Relaxed structures: Pnma IrGe(101) on I4/mmm TaNi2(001)

2 cells of IrGe(101) on 6 of TaNi2(001), with [010] along [2-10]; the film is strained by +4.0% and −4.6% in the plane and +0.6% along its normal. The learned potential PET-MAD placed the film on the substrate, for up to three pairs of terminations. DFT then relaxed up to 6 Å on each side of the interface, with the rest of the substrate held and the rest of the film rigid, and the same atoms of each slab alone.

The interface (24 Ge, 24 Ir, 36 Ni and 18 Ta atoms), relaxed in r2SCAN+rVV10:
102
Lattice="3.1348 6.2696 0 -6.2696 6.2696 0 0 0 38.4" pbc="T T F"
Ni -1.573 4.7 7.683
Ni 1.562 4.7 7.683
Ni -4.708 7.835 7.683
Ni -1.573 7.835 7.683
Ni 1.562 7.835 7.683
Ni -1.573 10.97 7.683
Ta -0.004 3.131 8.909
Ta -3.139 6.266 8.909
Ta -0.004 6.266 8.909
Ta 3.13 6.266 8.909
Ta -3.139 9.401 8.909
Ta -0.004 9.401 8.909
Ni -4.704 4.704 10.261
Ni -1.57 4.704 10.261
Ni 1.565 4.704 10.261
Ni -4.704 7.838 10.261
Ni -1.57 7.838 10.261
Ni 1.565 7.838 10.261
Ni -0.002 3.136 11.527
Ni -3.137 6.27 11.527
Ni -0.002 6.27 11.527
Ni 3.133 6.27 11.527
Ni -3.137 9.405 11.527
Ni -0.002 9.405 11.527
Ta -1.567 1.567 12.833
Ta -4.702 4.702 12.833
Ta -1.567 4.702 12.833
Ta 1.567 4.702 12.833
Ta -4.702 7.837 12.833
Ta -1.567 7.837 12.833
Ni -3.129 3.146 14.13
Ni 0.006 3.144 14.149
Ni 0.039 6.279 14.147
Ni 3.121 6.267 14.125
Ni -3.128 9.374 14.131
Ni -3.16 6.273 14.17
Ni -1.55 4.835 15.425
Ni 1.618 4.76 15.435
Ni -1.54 7.755 15.44
Ni 1.605 7.767 15.448
Ni -4.758 4.776 15.466
Ni -4.766 7.71 15.486
Ta -3.106 3.198 16.594
Ta -0.027 3.161 16.628
Ta -3.225 9.302 16.6
Ta 0.068 6.263 16.78
Ta -3.112 6.282 16.88
Ta -3.139 12.519 16.946
Ni -1.546 4.624 17.949
Ni -1.296 7.964 17.948
Ni -1.715 10.583 17.943
Ni -1.577 1.739 17.987
Ni 1.56 4.562 18
Ni -4.911 8.078 18.134
Ge -4.331 6.005 19.333
Ge -2.803 8.893 19.366
Ir -3.25 3.463 19.74
Ir 2.672 6.341 19.697
Ir -2.013 6.366 19.942
Ge 0.317 7.308 19.858
Ge -0.942 4.159 20.129
Ir 1.295 3.378 20.182
Ir -1.347 2.257 21.63
Ir -4.559 5.504 21.672
Ir 0.249 5.677 21.717
Ge -5.233 7.818 21.834
Ir -2.792 8.745 21.769
Ge -3.735 11.033 21.835
Ge -0.423 9.54 22.324
Ge -2.071 6.456 22.483
Ge -0.827 4.119 23.368
Ge 0.78 7.296 23.493
Ir 0.044 1.907 24.144
Ir -3.136 4.939 24.093
Ge -5.462 5.864 24.051
Ge -3.838 9.006 24.064
Ir 1.546 4.991 24.162
Ir -1.484 8.202 24.174
Ir -1.013 4.152 25.897
Ir -4.149 7.282 25.869
Ir 0.554 7.287 25.897
Ir -2.582 10.416 25.869
Ge -1.805 6.445 26.006
Ge -0.238 9.58 26.006
Ge -0.14 1.906 26.633
Ge 1.427 5.041 26.633
Ge -5.234 5.883 27.589
Ge -3.667 9.018 27.589
Ge -1.985 4.463 28.262
Ir -2.842 6.756 28.285
Ge -0.417 7.598 28.262
Ir -1.275 9.891 28.285
Ir 0.374 3.636 28.361
Ir 1.942 6.771 28.361
Ir -2.225 2.708 29.899
Ir -0.658 5.843 29.899
Ir -5.274 5.857 30.03
Ir -3.707 8.992 30.03
Ge 0.087 1.881 30.218
Ge 1.655 5.016 30.218
Ge -2.878 6.66 30.726
Ge -1.311 9.795 30.726

The strained slab of Pnma IrGe(101) alone (24 Ge and 24 Ir atoms), relaxed in r2SCAN+rVV10:
48
Lattice="3.1348 6.2696 0 -6.2696 6.2696 0 0 0 25.6" pbc="T T F"
Ge -4.512 5.743 7.128
Ge -2.684 8.822 7.078
Ge -0.962 4.218 7.502
Ge 0.386 7.428 7.712
Ir -3.43 3.535 7.763
Ir -2.131 6.387 7.782
Ir 1.36 3.41 7.929
Ir 2.712 6.523 8.029
Ir -1.255 2.567 9.429
Ir 0.153 5.604 9.439
Ge -5.19 7.905 9.534
Ir -2.674 8.81 9.503
Ir -4.49 5.557 9.588
Ge -3.757 11.02 9.617
Ge -2.083 6.498 10.215
Ge -0.364 9.623 10.217
Ge -0.831 4.215 11.222
Ge 0.855 7.311 11.169
Ge -3.759 9.022 11.814
Ir 0.124 1.982 11.892
Ir 1.548 5 11.915
Ge -5.465 5.918 11.856
Ir -1.425 8.187 11.946
Ir -3.083 5.066 11.974
Ir -4.113 7.317 13.647
Ir -2.546 10.452 13.647
Ir -0.978 4.187 13.675
Ir 0.59 7.322 13.675
Ge -3.337 3.345 13.784
Ge -1.77 6.48 13.784
Ge -0.105 1.942 14.411
Ge 1.463 5.076 14.411
Ge -5.198 5.918 15.367
Ge -3.631 9.053 15.367
Ge -1.949 4.498 16.04
Ge -0.382 7.633 16.04
Ir 0.41 3.672 16.139
Ir -2.806 6.792 16.063
Ir 1.978 6.807 16.139
Ir -1.239 9.927 16.063
Ir -2.19 2.744 17.677
Ir -0.622 5.878 17.677
Ir -5.239 5.893 17.808
Ir -3.671 9.027 17.808
Ge 0.123 1.917 17.996
Ge 1.69 5.052 17.996
Ge -2.842 6.696 18.504
Ge -1.275 9.831 18.504
